Relaxed surfaces of Ga38As33 (P31m)

Miller indices refer to the conventional cell with roughly a = 13.7 Å, c = 9.9 Å. A slab's termination, or an adsorbate's site, needn't be the most stable one. Unless it was free, the lattice is the bulk crystal's, which may come from another functional.

A (10-10) slab (33 As and 38 Ga atoms), relaxed in RPBE with the first 24 atoms held:
71
Lattice="10.1612 0 0 0 14.1549 0 0 0 24.3819" pbc="T T F"
As 2.464 0.012 10.98
Ga 6.73 2.354 11.048
Ga 3.359 4.689 11.032
Ga 3.277 11.8 11.049
Ga 10.107 0.016 11.086
As 9.248 2.361 11.059
As 5.868 4.7 11.059
Ga 2.386 7.077 11.056
Ga 10.09 7.077 11.056
As 9.199 9.435 11.052
Ga 6.689 9.457 11.051
As 5.8 11.799 11.05
Ga 3.359 1.174 13.062
As 5.868 1.191 13.085
As 2.44 3.539 13.1
Ga 10.067 3.549 13.118
Ga 6.689 5.892 13.12
As 9.199 5.902 13.101
Ga 3.359 8.251 13.137
As 5.868 8.269 13.114
As 2.44 10.616 13.099
Ga 10.067 10.627 13.081
Ga 6.689 12.97 13.079
As 9.199 12.98 13.098
As 9.195 2.638 6.668
As 5.832 4.916 6.703
As 2.526 7.186 6.714
As 9.357 9.557 6.69
As 5.993 11.999 6.732
Ga 6.778 2.781 7.401
Ga 3.447 5.007 7.417
Ga 0.152 7.364 7.403
Ga 6.968 9.782 7.388
Ga 9.285 0.489 7.599
Ga 3.691 12.532 7.66
Ga 3.324 0.855 8.755
As 2.472 3.32 8.949
Ga 6.642 5.87 8.929
Ga 3.29 8.219 8.949
Ga 10.149 10.451 8.905
As 2.503 10.657 8.925
As 5.849 1.163 9.013
Ga 10.105 3.522 8.98
As 9.172 5.861 9.011
As 5.839 8.265 8.98
Ga 6.647 12.92 8.966
As 9.186 12.841 9.14
Ga 2.348 14.105 15.034
As 9.201 2.275 15.121
As 5.804 4.673 15.143
As 9.266 9.398 15.131
As 5.854 11.742 15.125
Ga 6.691 2.317 15.22
Ga 3.277 4.636 15.234
As 2.449 7.015 15.163
Ga 10.075 7.015 15.216
Ga 6.738 9.377 15.233
Ga 3.331 11.649 15.292
Ga 10.055 14.036 15.253
Ga 3.706 1.28 16.694
Ga 0.153 3.804 16.717
Ga 6.955 6.183 16.73
Ga 3.575 8.51 16.766
Ga 0.201 10.904 16.758
Ga 6.986 13.227 16.764
As 2.542 3.473 17.334
As 6.059 1.276 17.433
As 9.346 5.988 17.415
As 5.972 8.362 17.409
As 2.578 10.671 17.476
As 9.327 13.037 17.478

A (10-10) slab with H added as an adsorbate (33 As, 38 Ga and 1 H atoms), relaxed in RPBE with the first 48 atoms held:
72
Lattice="10.1612 0 0 0 14.1549 0 0 0 24.3819" pbc="T T F"
As 6.059 1.276 5.699
As 9.346 5.988 5.717
As 5.972 8.362 5.723
As 2.578 10.671 5.656
As 9.327 13.037 5.654
As 2.542 3.473 5.798
Ga 3.706 1.28 6.437
Ga 0.153 3.804 6.415
Ga 6.955 6.183 6.401
Ga 3.575 8.51 6.366
Ga 0.201 10.904 6.374
Ga 6.986 13.227 6.368
Ga 3.331 11.649 7.84
Ga 6.691 2.317 7.912
Ga 3.277 4.636 7.898
Ga 10.075 7.015 7.916
Ga 6.738 9.377 7.899
Ga 10.055 14.036 7.879
As 9.201 2.275 8.011
As 5.804 4.673 7.989
As 2.449 7.015 7.969
As 9.266 9.398 8.001
As 5.854 11.742 8.007
Ga 2.348 14.105 8.098
As 5.868 1.191 10.047
As 2.44 3.539 10.032
Ga 10.067 3.549 10.014
Ga 6.689 5.892 10.012
As 9.199 5.902 10.031
Ga 3.359 8.251 9.995
As 5.868 8.269 10.018
As 2.44 10.616 10.033
As 9.199 12.98 10.034
Ga 3.359 1.174 10.07
Ga 10.067 10.627 10.051
Ga 6.689 12.97 10.053
Ga 10.107 0.016 12.046
Ga 6.73 2.354 12.084
As 9.248 2.361 12.073
Ga 3.359 4.689 12.1
As 5.868 4.7 12.073
Ga 2.386 7.077 12.076
Ga 10.09 7.077 12.076
As 9.199 9.435 12.08
Ga 6.689 9.457 12.081
Ga 3.277 11.8 12.083
As 5.8 11.799 12.082
As 2.464 0.012 12.152
As 5.882 1.155 14.12
As 9.182 5.826 14.091
As 5.854 8.25 14.137
As 9.244 12.98 14.085
As 2.452 3.318 14.156
Ga 10.058 3.441 14.212
Ga 6.653 5.848 14.21
Ga 10.058 10.59 14.19
As 2.449 10.667 14.178
Ga 6.735 12.937 14.154
Ga 3.38 0.885 14.325
Ga 3.34 8.3 14.285
Ga 3.706 12.547 15.428
Ga 6.897 2.733 15.733
Ga 3.498 4.958 15.68
Ga 0.1 7.388 15.667
Ga 6.956 9.803 15.738
Ga 9.734 0.158 16.11
As 2.494 7.139 16.342
As 9.258 2.533 16.443
As 5.866 4.868 16.414
As 9.345 9.572 16.402
As 5.981 12.002 16.376
H 0.321 13.523 17.258

A (10-10) slab with H added as an adsorbate (33 As, 38 Ga and 1 H atoms), relaxed in RPBE with the first 47 atoms held:
72
Lattice="10.1612 0 0 0 14.1549 0 0 0 24.3819" pbc="T T F"
As 9.195 2.638 5.418
As 9.357 9.557 5.44
As 5.832 4.916 5.453
As 2.526 7.186 5.464
As 5.993 11.999 5.482
Ga 6.968 9.782 6.138
Ga 6.778 2.781 6.151
Ga 3.447 5.007 6.167
Ga 0.152 7.364 6.153
Ga 9.285 0.489 6.349
Ga 3.691 12.532 6.41
Ga 3.324 0.855 7.505
As 2.472 3.32 7.699
Ga 10.105 3.522 7.73
Ga 6.642 5.87 7.679
Ga 3.29 8.219 7.699
As 5.839 8.265 7.73
Ga 10.149 10.451 7.655
As 2.503 10.657 7.675
Ga 6.647 12.92 7.716
As 5.849 1.163 7.763
As 9.172 5.861 7.761
As 9.186 12.841 7.89
As 2.464 0.012 9.73
Ga 10.107 0.016 9.836
Ga 6.73 2.354 9.798
As 9.248 2.361 9.809
Ga 3.359 4.689 9.782
As 5.868 4.7 9.809
Ga 2.386 7.077 9.806
Ga 10.09 7.077 9.806
As 9.199 9.435 9.802
Ga 6.689 9.457 9.801
Ga 3.277 11.8 9.799
As 5.8 11.799 9.8
Ga 3.359 1.174 11.812
As 5.868 1.191 11.835
As 2.44 3.539 11.85
As 2.44 10.616 11.849
Ga 10.067 10.627 11.831
Ga 6.689 12.97 11.829
As 9.199 12.98 11.848
Ga 10.067 3.549 11.868
Ga 6.689 5.892 11.87
As 9.199 5.902 11.851
Ga 3.359 8.251 11.887
As 5.868 8.269 11.864
Ga 2.378 14.102 13.772
As 9.183 2.281 13.87
Ga 3.28 4.699 13.912
As 5.798 4.68 13.906
As 2.429 7.052 13.925
As 9.251 9.414 13.887
As 5.843 11.768 13.887
Ga 6.66 2.304 13.982
Ga 10.054 7.036 13.956
Ga 6.722 9.404 13.978
Ga 3.308 11.675 14
Ga 10.08 14.035 14.022
Ga 10.124 3.88 15.482
Ga 6.895 6.23 15.488
Ga 3.554 8.553 15.524
Ga 0.199 10.914 15.511
Ga 6.994 13.238 15.542
Ga 3.773 0.988 15.555
As 2.395 3.358 15.877
As 6.122 1.305 16.248
As 9.283 6.067 16.192
As 5.944 8.405 16.166
As 2.574 10.712 16.213
As 9.331 13.038 16.243
H 2.782 4.335 16.999

A (10-10) slab (33 As and 38 Ga atoms), relaxed in RPBE with the first 48 atoms held:
71
Lattice="10.1612 0 0 0 14.1549 0 0 0 24.3819" pbc="T T F"
As 6.059 1.276 5.699
As 9.346 5.988 5.717
As 5.972 8.362 5.723
As 2.578 10.671 5.656
As 9.327 13.037 5.654
As 2.542 3.473 5.798
Ga 3.706 1.28 6.437
Ga 0.153 3.804 6.415
Ga 6.955 6.183 6.401
Ga 3.575 8.51 6.366
Ga 0.201 10.904 6.374
Ga 6.986 13.227 6.368
Ga 3.331 11.649 7.84
Ga 6.691 2.317 7.912
Ga 3.277 4.636 7.898
Ga 10.075 7.015 7.916
Ga 6.738 9.377 7.899
Ga 10.055 14.036 7.879
As 9.201 2.275 8.011
As 5.804 4.673 7.989
As 2.449 7.015 7.969
As 9.266 9.398 8.001
As 5.854 11.742 8.007
Ga 2.348 14.105 8.098
As 5.868 1.191 10.047
As 2.44 3.539 10.032
Ga 10.067 3.549 10.014
Ga 6.689 5.892 10.012
As 9.199 5.902 10.031
Ga 3.359 8.251 9.995
As 5.868 8.269 10.018
As 2.44 10.616 10.033
As 9.199 12.98 10.034
Ga 3.359 1.174 10.07
Ga 10.067 10.627 10.051
Ga 6.689 12.97 10.053
Ga 10.107 0.016 12.046
Ga 6.73 2.354 12.084
As 9.248 2.361 12.073
Ga 3.359 4.689 12.1
As 5.868 4.7 12.073
Ga 2.386 7.077 12.076
Ga 10.09 7.077 12.076
As 9.199 9.435 12.08
Ga 6.689 9.457 12.081
Ga 3.277 11.8 12.083
As 5.8 11.799 12.082
As 2.464 0.012 12.152
As 9.187 12.843 13.993
As 5.848 1.164 14.12
As 9.173 5.861 14.123
As 2.469 3.323 14.184
Ga 10.102 3.521 14.153
Ga 6.644 5.872 14.202
Ga 3.288 8.217 14.182
As 5.838 8.267 14.153
Ga 10.151 10.456 14.225
As 2.504 10.659 14.211
Ga 6.65 12.921 14.163
Ga 3.324 0.858 14.373
Ga 9.301 0.488 15.541
Ga 3.683 12.542 15.475
Ga 6.782 2.781 15.732
Ga 3.445 5.007 15.716
Ga 0.148 7.369 15.73
Ga 6.965 9.785 15.745
As 5.831 4.918 16.427
As 2.523 7.186 16.419
As 9.354 9.562 16.439
As 5.99 12.002 16.396
As 9.197 2.64 16.465
